Relaxed surfaces of Sn2S3 (Pnma)

Miller indices refer to the conventional cell with roughly a = 8.9 Å, b = 3.8 Å, c = 14.0 Å. A slab's termination, or an adsorbate's site, needn't be the most stable one. Unless it was free, the lattice is the bulk crystal's, which may come from another functional.

A (001) slab with CO added as an adsorbate (COS24Sn16), relaxed in r2SCAN+rVV10 with the first 20 atoms held:
42
Lattice="7.5152 0 0 0 8.9743 0 0 0 27.2996" pbc="T T F"
S 2.818 6.373 5.884
S 6.576 6.373 5.884
Sn 0.939 4.689 6.613
Sn 4.697 4.689 6.613
S 0.939 0.231 7.345
S 4.697 0.231 7.345
Sn 2.818 7.576 8.082
Sn 6.576 7.576 8.082
S 2.818 3.024 8.846
S 6.576 3.024 8.846
S 0.939 5.983 8.901
S 4.697 5.983 8.901
Sn 0.939 1.437 9.601
Sn 4.697 1.437 9.601
S 2.818 8.772 10.364
S 6.576 8.772 10.364
Sn 2.818 4.267 11.276
Sn 6.576 4.267 11.276
S 0.939 2.52 11.873
S 4.697 2.52 11.873
S 0.937 7.01 12.94
S 4.699 7.01 12.941
Sn 2.818 8.756 13.536
Sn 6.576 8.758 13.542
S 2.818 4.287 14.45
S 6.575 4.285 14.454
Sn 0.939 5.927 15.211
Sn 4.697 5.927 15.212
S 0.939 1.502 15.911
S 4.697 1.501 15.912
S 2.817 7.512 15.962
S 6.576 7.512 15.97
Sn 2.818 3.09 16.731
Sn 6.576 3.088 16.737
S 0.94 4.723 17.469
S 4.695 4.723 17.47
Sn 0.946 0.203 18.199
Sn 4.691 0.202 18.2
S 2.817 1.897 18.931
S 6.576 1.873 18.93
O 6.576 6.718 20.307
C 6.578 5.592 20.386

A (001) slab with CO added as an adsorbate (COS24Sn16), relaxed in HSE06+D4 with the first 20 atoms held:
42
Lattice="7.5152 0 0 0 8.9743 0 0 0 27.2996" pbc="T T F"
S 2.818 6.373 5.884
S 6.576 6.373 5.884
Sn 0.939 4.689 6.613
Sn 4.697 4.689 6.613
S 0.939 0.231 7.345
S 4.697 0.231 7.345
Sn 2.818 7.576 8.082
Sn 6.576 7.576 8.082
S 2.818 3.024 8.846
S 6.576 3.024 8.846
S 0.939 5.983 8.901
S 4.697 5.983 8.901
Sn 0.939 1.437 9.601
Sn 4.697 1.437 9.601
S 2.818 8.772 10.364
S 6.576 8.772 10.364
Sn 2.818 4.267 11.276
Sn 6.576 4.267 11.276
S 0.939 2.52 11.873
S 4.697 2.52 11.873
S 0.938 6.993 13.01
S 4.698 6.993 13.01
Sn 2.818 8.752 13.595
Sn 6.576 8.754 13.597
S 2.818 4.278 14.519
S 6.576 4.278 14.52
Sn 0.939 5.902 15.264
Sn 4.698 5.902 15.264
S 0.939 1.512 15.965
S 4.697 1.512 15.965
S 2.818 7.477 15.999
S 6.576 7.478 16.004
Sn 2.818 3.093 16.761
Sn 6.576 3.092 16.765
S 0.94 4.709 17.496
S 4.696 4.709 17.496
Sn 0.943 0.202 18.243
Sn 4.693 0.202 18.243
S 2.818 1.902 18.947
S 6.576 1.884 18.945
C 6.577 5.594 20.406
O 6.576 6.716 20.35
